Relaxed structures from a DFT study of Cr on W's site at the 1/2⟨111⟩ edge dislocation in W (Im-3m)

They can include metastable forms and reference structures, such as a clean host or a free molecule. Learned potentials proposed many of the starting structures, and made any amorphous part.

The defect in the dipole's cell (CrW608), relaxed in PBEsol with the first 428 atoms held:
609
Lattice="39.8148 0 0 0.4843 31.2347 -2.5757 0 0 7.7272" pbc="T T T"
W 0.711 15.689 -1.291
W 3.355 15.82 -1.294
W 16.659 15.759 -1.286
W 6.01 15.929 -1.294
W 14.012 15.882 -1.284
W 8.679 15.984 -1.291
W 11.351 15.967 -1.287
W 0.592 20.234 -1.29
W 3.272 20.339 -1.292
W 16.762 20.297 -1.286
W 5.967 20.417 -1.292
W 11.377 20.444 -1.288
W 14.076 20.389 -1.286
W 8.672 20.455 -1.29
W 0.388 24.712 -1.285
W 3.152 24.807 -1.289
W 16.925 24.777 -1.291
W 5.909 24.88 -1.291
W 8.663 24.918 -1.29
W 11.415 24.911 -1.289
W 14.168 24.861 -1.289
W 22.781 28.905 -1.29
W 19.92 29.047 -1.291
W 37.164 28.962 -1.287
W 40.011 29.091 -1.287
W 3.028 29.21 -1.289
W 17.08 29.177 -1.29
W 5.849 29.31 -1.29
W 14.257 29.289 -1.29
W 8.653 29.368 -1.291
W 11.45 29.361 -1.29
W 5.374 9.097 -0.057
W 7.901 9.272 -0.063
W 0.574 0.068 -0.001
W 17.627 0.074 -0.002
W 3.426 0.197 -0.001
W 14.772 0.211 -0.003
W 6.273 0.311 -0.003
W 11.928 0.324 0
W 9.102 0.365 -0.002
W 26.237 4.12 -0.001
W 29.012 4.095 0
W 31.789 4.123 0.001
W 23.455 4.192 0
W 34.573 4.195 0
W 20.657 4.295 0.002
W 37.372 4.295 -0.003
W 0.37 4.408 -0.006
W 17.84 4.415 0.005
W 3.21 4.536 -0.01
W 14.991 4.553 0.006
W 6.105 4.687 -0.01
W 12.079 4.715 -0.001
W 9.093 4.819 0
W 23.569 8.638 -0.002
W 26.292 8.576 -0.002
W 29.019 8.553 -0.001
W 31.748 8.574 0.001
W 34.474 8.634 0.002
W 20.855 8.729 0.001
W 37.193 8.722 -0.002
W 18.154 8.838 0.008
W 39.901 8.827 -0.008
W 2.76 8.949 -0.023
W 15.489 8.968 0.026
W 10.375 9.293 0.041
W 18.364 13.384 -0.001
W 39.701 13.363 0
W 2.523 13.502 -0.004
W 15.731 13.528 0.002
W 5.157 13.643 -0.005
W 7.801 13.742 -0.004
W 13.098 13.666 0.002
W 10.452 13.753 0
W 2.43 18.047 -0.005
W 5.097 18.148 -0.005
W 15.82 18.071 0.002
W 7.779 18.21 -0.003
W 10.468 18.217 0
W 13.151 18.166 0.002
W 2.308 22.552 -0.002
W 5.031 22.632 -0.004
W 15.933 22.578 -0.001
W 7.758 22.681 -0.003
W 10.486 22.687 -0.001
W 13.212 22.651 0
W 18.875 26.91 -0.005
W 39.164 26.873 0.003
W 2.158 26.983 0
W 16.072 27.02 -0.002
W 4.952 27.076 -0.002
W 7.733 27.134 -0.003
W 10.508 27.145 -0.002
W 13.285 27.104 -0.001
W 27.611 30.897 -0.001
W 30.434 30.887 0.001
W 24.773 30.992 0
W 33.269 30.965 0
W 21.919 31.124 0
W 36.119 31.087 -0.002
W 38.972 31.217 -0.001
W 12.895 9.13 0.063
W 7.845 6.914 1.249
W 25.276 1.925 1.288
W 28.078 1.872 1.288
W 30.875 1.887 1.288
W 22.458 2.027 1.288
W 33.685 1.962 1.288
W 36.509 2.071 1.286
W 19.623 2.152 1.289
W 39.346 2.193 1.285
W 2.385 2.325 1.284
W 16.77 2.29 1.288
W 13.895 2.44 1.286
W 5.261 2.468 1.286
W 8.141 2.579 1.282
W 11.014 2.568 1.288
W 28.098 6.325 1.287
W 30.85 6.332 1.288
W 22.591 6.436 1.289
W 25.346 6.362 1.287
W 33.605 6.383 1.288
W 19.829 6.534 1.292
W 36.365 6.465 1.286
W 17.058 6.646 1.3
W 39.13 6.564 1.281
W 2.091 6.674 1.271
W 4.908 6.789 1.259
W 14.248 6.765 1.31
W 11.331 6.902 1.325
W 36.219 10.936 1.29
W 20.054 11.022 1.287
W 38.894 11.047 1.287
W 17.401 11.149 1.293
W 1.731 11.175 1.279
W 4.355 11.326 1.27
W 14.775 11.3 1.302
W 6.958 11.479 1.267
W 9.565 11.543 1.288
W 12.173 11.461 1.306
W 1.592 15.734 1.284
W 17.539 15.714 1.289
W 14.896 15.844 1.292
W 4.239 15.86 1.281
W 12.24 15.945 1.29
W 6.899 15.955 1.283
W 9.57 15.986 1.287
W 1.483 20.271 1.284
W 17.653 20.261 1.288
W 4.169 20.369 1.283
W 6.868 20.435 1.285
W 12.278 20.431 1.289
W 14.973 20.361 1.29
W 9.574 20.457 1.287
W 1.309 24.746 1.289
W 17.845 24.745 1.283
W 4.072 24.835 1.286
W 15.086 24.836 1.286
W 6.828 24.898 1.285
W 9.58 24.921 1.286
W 12.332 24.899 1.287
W 35.253 28.87 1.289
W 20.871 29.001 1.285
W 38.115 29.006 1.289
W 1.141 29.131 1.288
W 18.025 29.135 1.285
W 3.97 29.246 1.286
W 6.786 29.336 1.285
W 12.383 29.343 1.285
W 15.196 29.255 1.286
W 9.586 29.374 1.285
W 3.644 8.994 2.544
W 6.228 9.16 2.504
W 8.746 9.3 2.54
W 18.579 0.028 2.575
W 1.525 0.112 2.575
W 4.377 0.238 2.574
W 15.724 0.166 2.573
W 7.218 0.338 2.571
W 12.874 0.291 2.574
W 10.042 0.362 2.574
W 27.163 4.106 2.575
W 29.937 4.099 2.576
W 32.716 4.143 2.576
W 24.384 4.164 2.575
W 35.505 4.226 2.575
W 21.591 4.258 2.577
W 38.308 4.331 2.572
W 1.313 4.449 2.568
W 18.781 4.373 2.579
W 15.946 4.505 2.583
W 4.167 4.583 2.566
W 7.089 4.737 2.574
W 13.058 4.661 2.581
W 10.076 4.81 2.566
W 24.476 8.614 2.573
W 27.2 8.563 2.574
W 29.928 8.555 2.576
W 32.656 8.59 2.577
W 21.758 8.696 2.575
W 35.381 8.661 2.577
W 19.052 8.8 2.581
W 38.098 8.755 2.572
W 0.982 8.865 2.564
W 16.375 8.921 2.593
W 13.754 9.07 2.625
W 11.222 9.255 2.642
W 19.244 13.339 2.574
W 37.936 13.276 2.577
W 0.766 13.408 2.574
W 16.608 13.479 2.577
W 3.401 13.55 2.571
W 13.976 13.623 2.578
W 6.037 13.683 2.571
W 11.336 13.732 2.577
W 8.685 13.758 2.573
W 0.66 17.966 2.572
W 16.705 18.033 2.577
W 3.317 18.084 2.57
W 14.043 18.138 2.578
W 5.99 18.174 2.571
W 8.675 18.219 2.573
W 11.364 18.205 2.576
W 0.498 22.487 2.577
W 16.838 22.548 2.574
W 3.215 22.581 2.572
W 14.12 22.63 2.576
W 5.939 22.653 2.572
W 8.667 22.688 2.573
W 11.395 22.68 2.575
W 19.814 26.871 2.57
W 40.102 26.911 2.577
W 3.09 27.016 2.574
W 17.005 26.986 2.572
W 5.88 27.1 2.573
W 8.658 27.144 2.573
W 11.433 27.137 2.574
W 14.212 27.08 2.574
W 28.553 30.881 2.576
W 31.377 30.904 2.578
W 25.72 30.953 2.575
W 34.218 31.004 2.575
W 22.871 31.078 2.576
W 37.07 31.13 2.574
W 20.015 31.216 2.575
W 3.022 6.712 3.841
W 5.87 6.835 3.829
W 5.223 11.382 3.842
W 7.826 11.514 3.846
W 26.212 1.9 3.864
W 29.01 1.869 3.864
W 31.81 1.906 3.864
W 23.399 1.989 3.863
W 34.625 1.996 3.863
W 20.57 2.109 3.864
W 37.454 2.111 3.861
W 0.48 2.236 3.86
W 17.724 2.243 3.864
W 3.342 2.372 3.86
W 14.856 2.39 3.862
W 6.223 2.512 3.862
W 11.973 2.532 3.86
W 9.099 2.584 3.859
W 26.263 6.345 3.862
W 29.015 6.322 3.863
W 31.768 6.345 3.864
W 23.51 6.408 3.863
W 34.524 6.407 3.863
W 20.75 6.499 3.866
W 37.286 6.497 3.86
W 0.238 6.599 3.854
W 17.984 6.607 3.872
W 15.193 6.724 3.884
W 8.96 6.919 3.85
W 12.319 6.864 3.899
W 20.943 10.983 3.861
W 37.113 10.971 3.865
W 18.283 11.105 3.866
W 39.78 11.088 3.86
W 2.609 11.222 3.852
W 15.648 11.246 3.874
W 13.041 11.413 3.883
W 10.437 11.53 3.874
W 39.646 15.643 3.862
W 18.419 15.668 3.863
W 2.473 15.778 3.858
W 15.778 15.802 3.867
W 5.124 15.897 3.857
W 13.127 15.916 3.867
W 7.788 15.974 3.86
W 10.46 15.981 3.864
W 2.377 20.306 3.859
W 15.868 20.331 3.865
W 5.068 20.395 3.859
W 7.77 20.447 3.861
W 13.178 20.412 3.865
W 10.476 20.453 3.863
W 18.767 24.71 3.857
W 39.28 24.678 3.868
W 2.231 24.778 3.863
W 16.005 24.808 3.861
W 4.99 24.859 3.861
W 7.746 24.911 3.861
W 10.498 24.919 3.862
W 13.25 24.882 3.862
W 36.209 28.917 3.865
W 21.824 28.954 3.861
W 39.063 29.049 3.864
W 18.971 29.092 3.86
W 2.086 29.171 3.863
W 16.137 29.217 3.861
W 4.91 29.28 3.861
W 13.319 29.319 3.861
W 7.72 29.356 3.861
W 10.518 29.371 3.861
W 16.676 0.12 5.149
W 5.325 0.277 5.149
W 13.822 0.253 5.149
W 8.161 0.356 5.148
W 36.438 4.259 5.149
W 39.246 4.369 5.146
W 2.259 4.491 5.142
W 5.133 4.634 5.141
W 11.078 4.768 5.137
W 25.384 8.593 5.149
W 39.001 8.79 5.146
W 1.873 8.905 5.135
W 4.513 9.043 5.108
W 7.064 9.223 5.073
W 20.125 13.295 5.148
W 1.645 13.455 5.149
W 4.278 13.598 5.146
W 6.918 13.717 5.147
W 1.544 18.008 5.147
W 4.206 18.118 5.146
W 6.884 18.195 5.147
W 17.742 22.515 5.148
W 4.122 22.608 5.147
W 6.848 22.669 5.148
W 20.755 26.829 5.144
W 17.939 26.949 5.147
W 6.806 27.119 5.148
W 9.583 27.148 5.149
W 15.141 27.052 5.149
W 39.438 0.025 5.15
W 2.475 0.155 5.151
W 10.984 0.347 5.151
W 25.311 4.14 5.151
W 28.088 4.098 5.151
W 30.863 4.108 5.152
W 22.524 4.224 5.152
W 33.644 4.167 5.151
W 19.72 4.334 5.154
W 16.896 4.459 5.158
W 14.028 4.606 5.156
W 8.095 4.783 5.159
W 28.11 8.556 5.15
W 30.838 8.562 5.152
W 33.565 8.611 5.153
W 22.663 8.666 5.15
W 36.287 8.69 5.151
W 19.952 8.763 5.154
W 17.263 8.878 5.163
W 14.616 9.017 5.187
W 12.057 9.2 5.225
W 9.556 9.3 5.156
W 38.819 13.319 5.152
W 17.486 13.431 5.151
W 14.854 13.577 5.154
W 12.218 13.703 5.154
W 9.568 13.762 5.15
W 17.589 17.992 5.153
W 14.932 18.106 5.154
W 9.572 18.221 5.15
W 12.259 18.189 5.153
W 1.403 22.52 5.151
W 15.027 22.606 5.151
W 9.577 22.69 5.15
W 12.304 22.668 5.151
W 38.225 26.834 5.155
W 1.223 26.947 5.152
W 4.022 27.047 5.15
W 12.358 27.123 5.15
W 26.667 30.92 5.15
W 29.493 30.878 5.151
W 32.322 30.931 5.152
W 23.822 31.034 5.152
W 35.168 31.045 5.15
W 20.968 31.17 5.151
W 38.021 31.173 5.15
W 27.145 1.883 6.44
W 29.943 1.875 6.44
W 32.746 1.932 6.439
W 24.338 1.955 6.439
W 35.567 2.032 6.438
W 21.515 2.067 6.44
W 18.675 2.197 6.44
W 38.399 2.151 6.436
W 1.431 2.28 6.436
W 15.814 2.339 6.439
W 4.301 2.42 6.437
W 12.933 2.49 6.436
W 7.182 2.55 6.436
W 10.057 2.582 6.439
W 27.181 6.332 6.438
W 29.933 6.325 6.439
W 24.428 6.383 6.439
W 32.686 6.362 6.44
W 35.444 6.435 6.438
W 21.671 6.467 6.441
W 38.208 6.53 6.435
W 1.163 6.636 6.426
W 18.907 6.569 6.446
W 3.961 6.749 6.413
W 6.849 6.882 6.393
W 21.835 10.947 6.436
W 38.005 11.008 6.439
W 0.849 11.131 6.433
W 19.167 11.063 6.44
W 16.523 11.196 6.447
W 3.483 11.273 6.424
W 6.089 11.435 6.417
W 8.694 11.537 6.429
W 16.128 6.685 6.456
W 13.293 6.811 6.466
W 10.273 6.922 6.451
W 13.906 11.357 6.457
W 11.304 11.501 6.455
W 19.3 15.623 -1.289
W 27.303 19.74 -1.314
W 29.893 19.705 -1.3
W 32.496 19.807 -1.27
W 24.7 19.888 -1.309
W 22.08 20.049 -1.298
W 35.106 19.97 -1.276
W 37.743 20.111 -1.284
W 19.433 20.181 -1.291
W 28.318 24.3 -1.31
W 25.304 24.43 -1.315
W 34.631 24.491 -1.265
W 22.47 24.557 -1.306
W 37.431 24.605 -1.277
W 19.69 24.673 -1.296
W 28.538 28.657 -1.289
W 31.41 28.689 -1.287
W 25.664 28.752 -1.286
W 34.293 28.821 -1.287
W 31.738 24.356 -1.246
W 26.546 22.04 -0.078
W 29.024 13.026 -0.001
W 23.666 13.14 -0.005
W 26.339 13.06 -0.004
W 31.711 13.052 0.003
W 34.388 13.127 0.003
W 37.051 13.236 0.002
W 21.008 13.253 -0.003
W 26.385 17.546 -0.005
W 29.028 17.489 -0.001
W 31.672 17.531 0.004
W 34.313 17.647 0.004
W 23.748 17.67 -0.006
W 21.115 17.814 -0.002
W 36.948 17.789 0.001
W 18.474 17.949 0.001
W 39.591 17.923 -0.002
W 29.041 21.93 -0.007
W 23.987 22.227 -0.038
W 34.077 22.198 0.042
W 36.719 22.336 0.015
W 21.338 22.365 -0.014
W 18.646 22.48 -0.005
W 39.409 22.451 0.004
W 27.521 26.467 0.01
W 30.495 26.451 -0.008
W 24.57 26.636 -0.006
W 33.459 26.605 0.007
W 36.335 26.75 0.007
W 21.701 26.784 -0.008
W 31.527 22.015 0.079
W 25.419 10.833 1.284
W 28.12 10.792 1.286
W 30.826 10.798 1.288
W 33.527 10.849 1.29
W 22.729 10.915 1.284
W 25.473 15.332 1.283
W 28.137 15.269 1.286
W 30.805 15.277 1.292
W 22.821 15.445 1.282
W 33.469 15.35 1.293
W 36.121 15.466 1.291
W 20.179 15.577 1.286
W 38.764 15.599 1.288
W 28.17 19.713 1.296
W 30.761 19.726 1.311
W 25.567 19.83 1.269
W 33.364 19.861 1.309
W 22.956 19.998 1.276
W 35.981 20.02 1.298
W 20.317 20.139 1.284
W 38.628 20.154 1.29
W 29.632 24.302 1.307
W 26.281 24.376 1.253
W 32.723 24.404 1.319
W 23.406 24.518 1.267
W 35.57 24.529 1.308
W 20.614 24.636 1.277
W 38.356 24.642 1.296
W 26.624 28.709 1.289
W 29.496 28.655 1.291
W 32.37 28.728 1.287
W 23.74 28.853 1.287
W 27.379 21.979 2.508
W 24.851 22.172 2.526
W 27.233 13.041 2.573
W 29.92 13.029 2.577
W 24.555 13.109 2.571
W 32.605 13.072 2.578
W 21.892 13.213 2.572
W 35.278 13.16 2.579
W 27.271 17.523 2.577
W 29.901 17.51 2.59
W 24.628 17.624 2.572
W 32.55 17.566 2.582
W 35.189 17.694 2.58
W 21.994 17.767 2.573
W 37.827 17.835 2.576
W 19.355 17.906 2.576
W 29.843 21.899 2.63
W 32.354 22.08 2.647
W 34.944 22.247 2.606
W 22.227 22.321 2.557
W 19.547 22.443 2.569
W 37.61 22.376 2.586
W 28.52 26.425 2.583
W 31.503 26.5 2.576
W 25.54 26.579 2.569
W 22.651 26.738 2.567
W 34.426 26.657 2.583
W 37.281 26.792 2.582
W 26.471 19.778 3.842
W 23.841 19.945 3.848
W 27.269 24.331 3.83
W 24.35 24.477 3.84
W 21.54 24.597 3.85
W 26.318 10.815 3.861
W 29.022 10.788 3.863
W 31.727 10.81 3.865
W 23.624 10.883 3.86
W 34.426 10.875 3.866
W 26.36 15.305 3.859
W 29.026 15.267 3.863
W 31.694 15.294 3.867
W 23.704 15.404 3.858
W 34.354 15.385 3.868
W 21.06 15.532 3.86
W 37.003 15.51 3.866
Cr 29.031 19.69 3.861
W 31.592 19.759 3.883
W 34.222 19.917 3.88
W 21.204 20.095 3.857
W 36.857 20.067 3.87
W 18.546 20.222 3.863
W 39.514 20.195 3.863
W 30.742 24.317 3.893
W 33.683 24.45 3.89
W 36.503 24.567 3.878
W 27.582 28.672 3.862
W 30.453 28.66 3.868
W 24.701 28.802 3.863
W 33.332 28.773 3.864
W 28.128 13.031 5.149
W 25.446 13.081 5.147
W 22.778 13.175 5.147
W 28.155 17.516 5.136
W 30.786 17.512 5.149
W 25.509 17.584 5.144
W 22.872 17.719 5.146
W 38.708 17.88 5.15
W 28.229 21.907 5.087
W 25.716 22.111 5.085
W 23.115 22.275 5.124
W 20.446 22.405 5.142
W 29.501 26.415 5.15
W 23.606 26.689 5.144
W 30.816 13.036 5.153
W 33.497 13.097 5.154
W 36.165 13.197 5.154
W 33.432 17.603 5.154
W 36.068 17.742 5.153
W 20.236 17.861 5.15
W 30.69 21.959 5.213
W 33.213 22.143 5.206
W 35.83 22.292 5.171
W 38.508 22.414 5.158
W 26.518 26.524 5.15
W 32.486 26.552 5.159
W 35.383 26.705 5.16
W 27.219 10.801 6.437
W 29.924 10.791 6.439
W 32.628 10.827 6.441
W 24.521 10.857 6.435
W 35.323 10.905 6.442
W 27.248 15.284 6.434
W 29.916 15.266 6.44
W 32.582 15.319 6.443
W 24.588 15.366 6.433
W 35.238 15.425 6.443
W 21.94 15.487 6.434
W 37.884 15.554 6.44
